Relaxed surfaces of PrNiSn3 (Cmmm)

Miller indices refer to the conventional cell with roughly a = 4.5 Å, b = 24.0 Å, c = 4.5 Å. A slab's termination, or an adsorbate's site, needn't be the most stable one. Unless it was free, the lattice is the bulk crystal's, which may come from another functional.

A (010) slab (2 Ni, 2 Pr and 6 Sn atoms), relaxed in RPBE:
10
Lattice="4.5382 0 0 0 4.5763 0 0 0 24.7611" pbc="T T F"
Sn 0 0 7.267
Sn 2.269 2.288 7.912
Ni 2.269 0 8.965
Pr 0 2.288 10.434
Sn 2.269 0 11.473
Sn 2.269 2.288 13.288
Pr 0 0 14.327
Ni 2.269 2.288 15.796
Sn 2.269 0 16.849
Sn 0 2.288 17.494

A (010) slab with H added as an adsorbate (1 H, 4 Ni, 4 Pr and 12 Sn atoms), relaxed in RPBE with the first 12 atoms held:
21
Lattice="4.5382 4.5763 0 -4.5382 4.5763 0 0 0 24.7611" pbc="T T F"
Sn 0 0 6.017
Sn 0 4.576 6.017
Sn -2.269 2.288 6.662
Sn 2.269 2.288 6.662
Ni -2.269 4.576 7.715
Ni 2.269 4.576 7.715
Pr 0 2.288 9.184
Pr 0 6.864 9.184
Sn -2.269 4.576 10.223
Sn 2.269 4.576 10.223
Sn -2.269 2.288 12.038
Sn 2.269 2.288 12.038
Pr -4.511 4.573 13.162
Pr 0.027 4.579 13.162
H -0.366 2.288 14.23
Ni -1.91 2.288 14.519
Ni -2.007 6.864 14.573
Sn -2.245 4.575 15.72
Sn 2.294 4.578 15.72
Sn 0.171 6.864 16.261
Sn 0.129 2.288 16.46

A (010) slab with H added as an adsorbate (1 H, 4 Ni, 4 Pr and 12 Sn atoms), relaxed in RPBE with the first 12 atoms held:
21
Lattice="4.5382 4.5763 0 -4.5382 4.5763 0 0 0 24.7611" pbc="T T F"
Sn 0 0 6.017
Sn 0 4.576 6.017
Sn -2.269 2.288 6.662
Sn 2.269 2.288 6.662
Ni -2.269 4.576 7.715
Ni 2.269 4.576 7.715
Pr 0 2.288 9.184
Pr 0 6.864 9.184
Sn -2.269 4.576 10.223
Sn 2.269 4.576 10.223
Sn -2.269 2.288 12.038
Sn 2.269 2.288 12.038
Pr 0 4.619 13.11
Pr 0 9.109 13.11
Ni -2.194 6.864 14.546
Ni 2.194 6.864 14.546
Sn 0 2.288 15.749
Sn -2.269 4.576 15.666
Sn 2.269 4.576 15.666
Sn 0 6.864 16.359
H 0 2.288 17.494

A (010) slab (4 Ni, 4 Pr and 12 Sn atoms), relaxed in RPBE with the first 12 atoms held:
20
Lattice="4.5382 4.5763 0 -4.5382 4.5763 0 0 0 24.7611" pbc="T T F"
Sn 0 0 6.017
Sn 0 4.576 6.017
Sn -2.269 2.288 6.662
Sn 2.269 2.288 6.662
Ni -2.269 4.576 7.715
Ni 2.269 4.576 7.715
Pr 0 2.288 9.184
Pr 0 6.864 9.184
Sn -2.269 4.576 10.223
Sn 2.269 4.576 10.223
Sn -2.269 2.288 12.038
Sn 2.269 2.288 12.038
Pr -0.008 4.575 13.046
Pr 4.53 4.578 13.046
Ni -2.108 2.288 14.545
Ni -2.113 6.864 14.546
Sn -2.291 4.576 15.549
Sn 2.247 4.577 15.549
Sn 0.069 6.864 16.239
Sn 0.069 2.288 16.252

A (010) slab with CH3 added as an adsorbate (1 C, 3 H, 4 Ni, 4 Pr and 12 Sn atoms), relaxed in RPBE with the first 12 atoms held:
24
Lattice="4.5382 4.5763 0 -4.5382 4.5763 0 0 0 24.7611" pbc="T T F"
Sn 0 0 6.017
Sn 0 4.576 6.017
Sn -2.269 2.288 6.662
Sn 2.269 2.288 6.662
Ni -2.269 4.576 7.715
Ni 2.269 4.576 7.715
Pr 0 2.288 9.184
Pr 0 6.864 9.184
Sn -2.269 4.576 10.223
Sn 2.269 4.576 10.223
Sn -2.269 2.288 12.038
Sn 2.269 2.288 12.038
Pr 0 4.619 13.127
Pr 0 9.11 13.127
Ni -2.206 6.864 14.535
Ni 2.241 6.864 14.543
Sn -2.268 4.578 15.661
Sn 2.27 4.574 15.661
Sn 0.016 2.288 15.824
Sn 0.008 6.864 16.311
C 0.036 2.288 18.041
H -0.48 1.391 18.4
H 1.077 2.288 18.385
H -0.48 3.186 18.4

A (010) slab (4 Ni, 4 Pr and 12 Sn atoms), relaxed in RPBE with the first 12 atoms held:
20
Lattice="4.5382 4.5763 0 -4.5382 4.5763 0 0 0 24.7611" pbc="T T F"
Sn 0 0 6.017
Sn 0 4.576 6.017
Sn -2.269 2.288 6.662
Sn 2.269 2.288 6.662
Ni -2.269 4.576 7.715
Ni 2.269 4.576 7.715
Pr 0 2.288 9.184
Pr 0 6.864 9.184
Sn -2.269 4.576 10.223
Sn 2.269 4.576 10.223
Sn -2.269 2.288 12.038
Sn 2.269 2.288 12.038
Pr 0 4.693 13.056
Pr 0 9.036 13.056
Ni -2.128 6.864 14.553
Ni 2.127 6.864 14.552
Sn -0.001 2.288 15.374
Sn -2.269 4.576 15.893
Sn 2.269 4.576 15.893
Sn 0 6.864 16.323

A (010) slab with H added as an adsorbate (1 H, 4 Ni, 4 Pr and 12 Sn atoms), relaxed in RPBE with the first 12 atoms held:
21
Lattice="4.5382 4.5763 0 -4.5382 4.5763 0 0 0 24.7611" pbc="T T F"
Sn 0 0 6.017
Sn 0 4.576 6.017
Sn -2.269 2.288 6.662
Sn 2.269 2.288 6.662
Ni -2.269 4.576 7.715
Ni 2.269 4.576 7.715
Pr 0 2.288 9.184
Pr 0 6.864 9.184
Sn -2.269 4.576 10.223
Sn 2.269 4.576 10.223
Sn -2.269 2.288 12.038
Sn 2.269 2.288 12.038
Pr -0.024 4.658 13.084
Pr -0.024 9.071 13.083
H 0.317 6.864 14.218
Ni 1.876 6.868 14.52
Ni 2.149 2.291 14.596
Sn -0.242 2.294 15.487
Sn -2.377 4.582 16.039
Sn 2.176 4.577 16.037
Sn -0.161 6.858 16.401

A (010) slab with H added as an adsorbate (1 H, 4 Ni, 4 Pr and 12 Sn atoms), relaxed in RPBE with the first 12 atoms held:
21
Lattice="4.5382 4.5763 0 -4.5382 4.5763 0 0 0 24.7611" pbc="T T F"
Sn 0 0 6.017
Sn 0 4.576 6.017
Sn -2.269 2.288 6.662
Sn 2.269 2.288 6.662
Ni -2.269 4.576 7.715
Ni 2.269 4.576 7.715
Pr 0 2.288 9.184
Pr 0 6.864 9.184
Sn -2.269 4.576 10.223
Sn 2.269 4.576 10.223
Sn -2.269 2.288 12.038
Sn 2.269 2.288 12.038
Pr 0 4.642 13.063
Pr 0 9.088 13.065
Ni -2.211 6.856 14.545
Ni 2.217 6.855 14.545
Sn 0.003 2.292 15.448
Sn 0.003 6.878 15.818
Sn -2.264 4.574 16.033
Sn 2.268 4.574 16.037
H 0.002 6.851 17.559
